Relaxed structures: R-3m NaLuS2(10-14) on P63/mmc MoSe2(0001)

3 cells of NaLuS2(10-14) on 10 of MoSe2(0001), with [3-2-1-1] along [5-4-10]; the film is strained by +4.0% and −0.6% in the plane and −0.5% along its normal. The learned potential PET-MAD placed the film on the substrate, for up to three pairs of terminations. DFT then relaxed up to 6 Å on each side of the interface, with the rest of the substrate held and the rest of the film rigid, and the same atoms of each slab alone.

The interface (21 Lu, 40 Mo, 21 Na, 42 S and 80 Se atoms), relaxed in r2SCAN+rVV10:
204
Lattice="-1.655 8.5995 0 -9.9299 -5.733 0 0 0 56" pbc="T T F"
Se -9.925 -1.911 6.56
Se -6.615 -1.911 6.56
Se -8.27 0.955 6.56
Se -4.96 0.955 6.56
Se -1.65 0.955 6.56
Se -9.925 3.822 6.56
Se -6.615 3.822 6.56
Se -3.305 3.822 6.56
Se -4.96 6.688 6.56
Se -1.65 6.688 6.56
Mo -9.927 -3.823 8.215
Mo -8.272 -0.956 8.215
Mo -4.962 -0.956 8.215
Mo -9.927 1.91 8.215
Mo -6.617 1.91 8.215
Mo -3.307 1.91 8.215
Mo -8.272 4.777 8.215
Mo -4.962 4.777 8.215
Mo -1.652 4.777 8.215
Mo -3.307 7.643 8.215
Se -9.928 -1.913 9.864
Se -6.617 -1.912 9.864
Se -8.273 0.954 9.864
Se -4.963 0.954 9.864
Se -1.653 0.954 9.864
Se -9.928 3.82 9.864
Se -6.617 3.821 9.864
Se -3.308 3.82 9.864
Se -4.963 6.687 9.864
Se -1.653 6.687 9.864
Se -9.93 -3.822 13.149
Se -6.62 -3.822 13.149
Se -8.275 -0.956 13.149
Se -4.965 -0.956 13.149
Se -1.655 -0.956 13.149
Se -9.93 1.911 13.149
Se -6.62 1.911 13.149
Se -3.31 1.911 13.149
Se -4.965 4.777 13.149
Se -1.655 4.778 13.149
Mo -8.275 -4.777 14.808
Mo -9.93 -1.911 14.808
Mo -6.62 -1.911 14.808
Mo -3.31 -1.911 14.808
Mo -8.275 0.955 14.808
Mo -4.965 0.955 14.808
Mo -1.655 0.956 14.808
Mo -6.62 3.822 14.808
Mo -3.31 3.822 14.808
Mo -1.655 6.689 14.808
Se -9.93 -3.822 16.467
Se -6.62 -3.822 16.467
Se -8.275 -0.956 16.467
Se -4.965 -0.956 16.467
Se -1.655 -0.956 16.467
Se -9.93 1.911 16.467
Se -6.62 1.911 16.467
Se -3.31 1.911 16.467
Se -4.965 4.777 16.467
Se -1.655 4.778 16.467
Se -8.275 -4.777 19.712
Se -9.93 -1.911 19.712
Se -6.62 -1.911 19.712
Se -3.31 -1.911 19.712
Se -8.275 0.955 19.712
Se -4.965 0.955 19.712
Se -1.655 0.956 19.712
Se -6.62 3.822 19.712
Se -3.31 3.822 19.712
Se -1.655 6.689 19.712
Mo -9.93 -3.822 21.371
Mo -6.62 -3.822 21.371
Mo -8.275 -0.956 21.371
Mo -4.965 -0.956 21.371
Mo -1.655 -0.956 21.371
Mo -9.93 1.911 21.371
Mo -6.62 1.911 21.371
Mo -3.31 1.911 21.371
Mo -4.965 4.777 21.371
Mo -1.655 4.778 21.371
Se -8.275 -4.777 23.03
Se -9.93 -1.911 23.03
Se -6.62 -1.911 23.03
Se -3.31 -1.911 23.03
Se -8.275 0.955 23.03
Se -4.965 0.955 23.03
Se -1.655 0.956 23.03
Se -6.62 3.822 23.03
Se -3.31 3.822 23.03
Se -1.655 6.689 23.03
Se -6.639 -3.825 26.245
Se -9.948 -3.823 26.255
Se -8.289 -0.961 26.253
Se -4.974 -0.955 26.26
Se -1.673 -0.96 26.266
Se -9.956 1.897 26.255
Se -6.633 1.899 26.254
Se -3.32 1.908 26.265
Se -4.985 4.773 26.261
Se -1.678 4.772 26.263
Mo -8.292 -4.786 27.9
Mo -9.942 -1.911 27.913
Mo -6.632 -1.913 27.909
Mo -3.331 -1.915 27.922
Mo -8.292 0.947 27.909
Mo -4.976 0.954 27.918
Mo -1.663 0.953 27.92
Mo -6.65 3.81 27.901
Mo -3.333 3.817 27.919
Mo -1.68 6.679 27.921
Se -9.924 -3.816 29.567
Se -6.648 -3.827 29.555
Se -8.28 -0.96 29.567
Se -4.981 -0.953 29.574
Se -1.676 -0.957 29.581
Se -9.949 1.903 29.566
Se -6.641 1.902 29.567
Se -3.31 1.909 29.578
Se -5.011 4.761 29.568
Se -1.674 4.761 29.573
S -9.873 -1.28 32.746
S -6.015 -2.219 32.751
Na -3.441 -0.637 32.79
Na -7.305 0.316 32.78
Na -11.163 1.264 32.769
S -3.777 5.436 32.762
S -0.857 0.993 32.92
S -4.716 1.97 32.916
S -8.551 2.923 32.901
Lu -8.374 -3.417 32.978
Lu -2.304 3.275 32.983
Lu -6.147 4.252 32.984
S -8.427 -3.549 35.542
S -2.357 3.14 35.547
S -6.216 4.105 35.548
Na -5.854 -1.95 35.56
Na -9.713 -0.999 35.558
Lu -0.899 0.871 35.57
Lu -4.76 1.833 35.571
Lu -8.617 2.787 35.564
Na -3.634 5.695 35.566
S -3.291 -0.393 35.663
S -7.148 0.564 35.66
S -11.004 1.518 35.66
S -0.909 0.857 38.247
S -4.771 1.813 38.247
S -8.633 2.768 38.247
Na -8.28 -3.304 38.329
Lu -3.314 -0.438 38.329
Lu -7.176 0.518 38.329
Lu -11.038 1.474 38.329
Na -2.212 3.384 38.329
Na -6.073 4.34 38.329
S -5.722 -1.733 38.41
S -9.583 -0.777 38.41
S -3.515 5.911 38.41
S -3.366 -0.487 40.999
S -7.228 0.469 40.999
S -11.089 1.424 40.999
Lu -5.771 -1.782 41.081
Lu -9.633 -0.826 41.081
Na -0.807 1.085 41.081
Na -4.668 2.04 41.081
Na -8.53 2.996 41.081
Lu -3.565 5.862 41.081
S -8.178 -3.077 41.162
S -2.11 3.612 41.162
S -5.972 4.567 41.162
Lu -8.228 -3.126 43.832
S -5.823 -1.831 43.751
S -9.684 -0.875 43.751
Na -3.263 -0.26 43.833
Na -7.125 0.696 43.833
Na -10.987 1.651 43.833
Lu -2.16 3.563 43.832
Lu -6.021 4.518 43.832
S -3.616 5.813 43.751
S -0.705 1.312 43.914
S -4.567 2.268 43.914
S -8.428 3.223 43.914
S -8.257 -3.167 46.509
S -2.188 3.521 46.509
S -6.05 4.477 46.509
Na -5.697 -1.625 46.616
Na -9.559 -0.67 46.616
S -3.126 -0.042 46.597
S -6.988 0.913 46.597
Lu -0.72 1.288 46.6
S -10.849 1.869 46.597
Lu -4.581 2.243 46.6
Lu -8.443 3.199 46.6
Na -3.49 6.019 46.616
Lu -3.183 -0.193 49.156
Lu -7.044 0.763 49.156
Lu -10.906 1.718 49.156
S -0.78 1.142 49.261
S -4.641 2.098 49.261
S -8.503 3.053 49.261
Na -8.109 -2.934 49.362
Na -2.04 3.755 49.362
Na -5.902 4.71 49.362
S -5.538 -1.364 49.467
S -9.399 -0.408 49.467
S -3.331 6.28 49.467

The strained slab of R-3m NaLuS2(10-14) alone (21 Lu, 21 Na and 42 S atoms), relaxed in r2SCAN+rVV10:
84
Lattice="-1.655 8.5995 0 -9.9299 -5.733 0 0 0 30.24" pbc="T T F"
S -6.013 -2.222 6.741
S -9.874 -1.267 6.741
S -3.806 5.422 6.741
Na -3.445 -0.642 6.831
Na -7.313 0.311 6.832
Na -11.175 1.266 6.833
S -0.838 1.024 6.943
S -4.699 1.98 6.943
S -8.561 2.935 6.943
Lu -8.367 -3.389 7.055
Lu -2.299 3.299 7.056
Lu -6.161 4.255 7.055
S -8.425 -3.536 9.605
Na -5.849 -1.941 9.585
Na -9.712 -0.987 9.587
Lu -0.898 0.877 9.606
Lu -4.76 1.833 9.605
Lu -8.621 2.789 9.606
S -2.357 3.152 9.605
S -6.218 4.109 9.605
Na -3.65 5.698 9.588
S -3.287 -0.389 9.697
S -7.149 0.567 9.697
S -11.011 1.523 9.697
S -0.913 0.853 12.289
S -4.775 1.808 12.289
S -8.636 2.764 12.289
Na -8.284 -3.309 12.37
Lu -3.318 -0.442 12.37
Lu -7.18 0.513 12.37
Lu -11.042 1.469 12.37
Na -2.215 3.38 12.37
Na -6.077 4.335 12.37
S -5.725 -1.737 12.452
S -9.587 -0.782 12.452
S -3.519 5.907 12.452
S -3.37 -0.492 15.04
S -7.232 0.464 15.04
S -11.093 1.42 15.04
Lu -5.775 -1.786 15.122
Lu -9.637 -0.831 15.122
Na -0.81 1.08 15.122
Na -4.672 2.035 15.122
Na -8.534 2.991 15.122
Lu -3.568 5.858 15.122
S -8.182 -3.081 15.203
S -2.114 3.607 15.203
S -5.975 4.563 15.203
S -5.827 -1.836 17.792
S -9.688 -0.88 17.792
S -3.62 5.808 17.792
Lu -8.232 -3.13 17.874
Na -3.267 -0.264 17.874
Na -7.129 0.691 17.874
Na -10.991 1.647 17.874
Lu -2.164 3.558 17.874
Lu -6.025 4.514 17.874
S -0.709 1.308 17.955
S -4.571 2.263 17.955
S -8.432 3.219 17.955
S -8.261 -3.172 20.55
S -2.192 3.517 20.55
S -6.054 4.472 20.55
S -3.13 -0.047 20.639
S -6.991 0.909 20.639
Lu -0.724 1.283 20.642
S -10.853 1.864 20.639
Lu -4.585 2.238 20.642
Lu -8.447 3.194 20.642
Na -5.701 -1.63 20.658
Na -9.562 -0.674 20.658
Na -3.494 6.014 20.658
Lu -3.187 -0.197 23.197
Lu -7.048 0.758 23.197
Lu -10.91 1.714 23.197
S -0.783 1.137 23.303
S -4.645 2.093 23.303
S -8.507 3.048 23.303
Na -8.113 -2.939 23.403
Na -2.044 3.75 23.403
Na -5.906 4.705 23.403
S -5.542 -1.369 23.508
S -9.403 -0.413 23.508
S -3.335 6.275 23.508
